Relaxed structures: Fm-3m Ag(111) on F-43m InAs(110)

11 cells of Ag(111) on 3 of InAs(110), with [2-31] along [1-1-2]; the film is strained by +2.8% and −3.6% in the plane and +0.5% along its normal. The learned potential PET-MAD placed the film on the substrate, for up to three pairs of terminations. DFT then relaxed up to 6 Å on each side of the interface, with the rest of the substrate held and the rest of the film rigid, and the same atoms of each slab alone.

The interface (Ag55As33In33), relaxed in r2SCAN+rVV10:
121
Lattice="4.3047 6.0877 0 -8.6093 6.0877 0 0 0 48" pbc="T T F"
As -2.147 1.722 7.235
As -6.452 7.81 7.235
As -2.147 7.81 7.235
In 0.003 0.433 7.968
In -4.302 6.521 7.968
In 0.003 6.521 7.968
In -2.143 3.034 9.547
In -6.447 9.122 9.547
In -2.143 9.122 9.547
As -4.296 4.554 9.669
As 0.009 4.554 9.669
As -4.296 10.642 9.669
In 0.003 0.021 11.822
As -2.148 1.553 11.762
In -4.301 6.109 11.822
In 0.003 6.109 11.822
As -6.453 7.641 11.762
As -2.148 7.641 11.762
In -2.152 3.044 13.939
In 2.152 3.044 13.939
As -4.305 4.566 13.939
As 0 4.566 13.939
In -2.152 9.132 13.939
As -4.305 10.653 13.939
In 0 0 16.091
As -2.152 1.522 16.091
In -4.305 6.088 16.091
In 0 6.088 16.091
As -6.457 7.61 16.091
As -2.152 7.61 16.091
In -2.152 3.044 18.243
In 2.152 3.044 18.243
As -4.305 4.566 18.243
As 0 4.566 18.243
In -2.152 9.132 18.243
As -4.305 10.653 18.243
In 0 0 20.396
As -2.152 1.522 20.396
In -4.305 6.088 20.396
In 0 6.088 20.396
As -6.457 7.61 20.396
As -2.152 7.61 20.396
In -2.152 3.044 22.548
In 2.152 3.044 22.548
As -4.305 4.566 22.548
As 0 4.566 22.548
In -2.152 9.132 22.548
As -4.305 10.653 22.548
In -0.017 0.024 24.678
In -4.304 6.103 24.686
In -0.02 6.112 24.676
As -6.465 7.609 24.69
As -2.161 7.632 24.713
As 2.134 7.621 24.71
In 2.127 3.076 26.81
As -4.3 4.586 26.831
As -0.042 4.556 26.791
As -4.31 10.63 26.783
In -2.179 3.029 26.886
In -2.137 9.154 26.871
In -0.046 5.935 29.015
In -4.365 6.103 28.975
As 2.119 7.594 29.042
As -6.541 7.693 28.977
In -4.305 12.075 28.954
As -2.17 7.72 29.084
Ag -1.53 9.486 31.127
Ag -0.731 4.013 31.204
Ag 2.006 2.866 31.262
Ag 1.629 5.606 31.347
Ag -6.215 6.125 31.343
Ag -4.284 10.625 31.339
Ag -0.35 1.25 31.43
Ag -3.066 2.356 31.353
Ag -3.518 5.059 31.398
Ag -3.871 7.868 31.371
Ag -1.125 6.732 31.484
Ag -1.459 2.464 33.697
Ag -4.226 3.533 33.669
Ag 0.886 4.088 33.652
Ag -1.858 5.201 33.725
Ag 3.233 5.769 33.72
Ag -4.601 6.324 33.716
Ag 0.522 6.874 33.731
Ag -7.313 7.427 33.705
Ag -2.253 7.993 33.709
Ag -4.994 9.092 33.675
Ag -2.626 10.732 33.676
Ag 0.155 2.544 36.051
Ag -2.585 3.651 36.051
Ag 2.502 4.204 36.051
Ag -5.324 4.758 36.051
Ag -0.237 5.311 36.051
Ag -8.063 5.864 36.051
Ag -2.976 6.418 36.051
Ag 2.111 6.971 36.051
Ag -5.715 7.525 36.051
Ag -0.628 8.078 36.051
Ag -3.368 9.185 36.051
Ag -0.555 1.018 38.4
Ag 1.793 2.678 38.4
Ag -0.946 3.785 38.4
Ag -3.685 4.892 38.4
Ag 1.402 5.445 38.4
Ag -6.425 5.998 38.4
Ag -1.337 6.552 38.4
Ag -4.077 7.659 38.4
Ag 1.011 8.212 38.4
Ag -1.729 9.319 38.4
Ag -4.468 10.426 38.4
Ag -1.651 2.266 40.773
Ag -4.39 3.373 40.773
Ag 0.697 3.926 40.773
Ag -2.042 5.033 40.773
Ag 3.045 5.586 40.773
Ag -4.781 6.14 40.773
Ag 0.306 6.693 40.773
Ag -7.521 7.247 40.773
Ag -2.433 7.8 40.773
Ag -5.173 8.907 40.773
Ag -2.825 10.567 40.773

The strained slab of Fm-3m Ag(111) alone (Ag55), relaxed in r2SCAN+rVV10:
55
Lattice="4.3047 6.0877 0 -8.6093 6.0877 0 0 0 23.04" pbc="T T F"
Ag -0.374 1.211 6.799
Ag -3.114 2.318 6.8
Ag 1.973 2.872 6.799
Ag -0.767 3.978 6.8
Ag -3.505 5.086 6.8
Ag 1.582 5.639 6.8
Ag -6.243 6.193 6.797
Ag -1.158 6.746 6.799
Ag -3.897 7.853 6.8
Ag -1.548 9.513 6.799
Ag -4.288 10.62 6.798
Ag -1.47 2.457 9.168
Ag -4.212 3.563 9.169
Ag 0.878 4.118 9.169
Ag -1.862 5.224 9.169
Ag 3.224 5.777 9.169
Ag -4.601 6.331 9.168
Ag 0.485 6.884 9.17
Ag -7.342 7.439 9.169
Ag -2.253 7.992 9.169
Ag -4.993 9.098 9.168
Ag -2.644 10.759 9.168
Ag 0.165 2.592 11.52
Ag -2.574 3.699 11.52
Ag 2.513 4.252 11.52
Ag -5.314 4.806 11.52
Ag -0.226 5.359 11.52
Ag -8.053 5.913 11.52
Ag -2.966 6.466 11.52
Ag 2.122 7.02 11.52
Ag -5.705 7.573 11.52
Ag -0.618 8.126 11.52
Ag -3.357 9.233 11.52
Ag -0.544 1.066 13.87
Ag 1.804 2.726 13.87
Ag -0.936 3.833 13.87
Ag -3.675 4.94 13.87
Ag 1.412 5.493 13.87
Ag -6.414 6.047 13.87
Ag -1.327 6.6 13.87
Ag -4.066 7.707 13.87
Ag 1.021 8.261 13.87
Ag -1.718 9.367 13.87
Ag -4.458 10.474 13.87
Ag -1.64 2.314 16.243
Ag -4.38 3.421 16.243
Ag 0.708 3.974 16.243
Ag -2.032 5.081 16.243
Ag 3.056 5.635 16.243
Ag -4.771 6.188 16.243
Ag 0.316 6.742 16.243
Ag -7.51 7.295 16.243
Ag -2.423 7.848 16.243
Ag -5.162 8.955 16.243
Ag -2.814 10.616 16.243
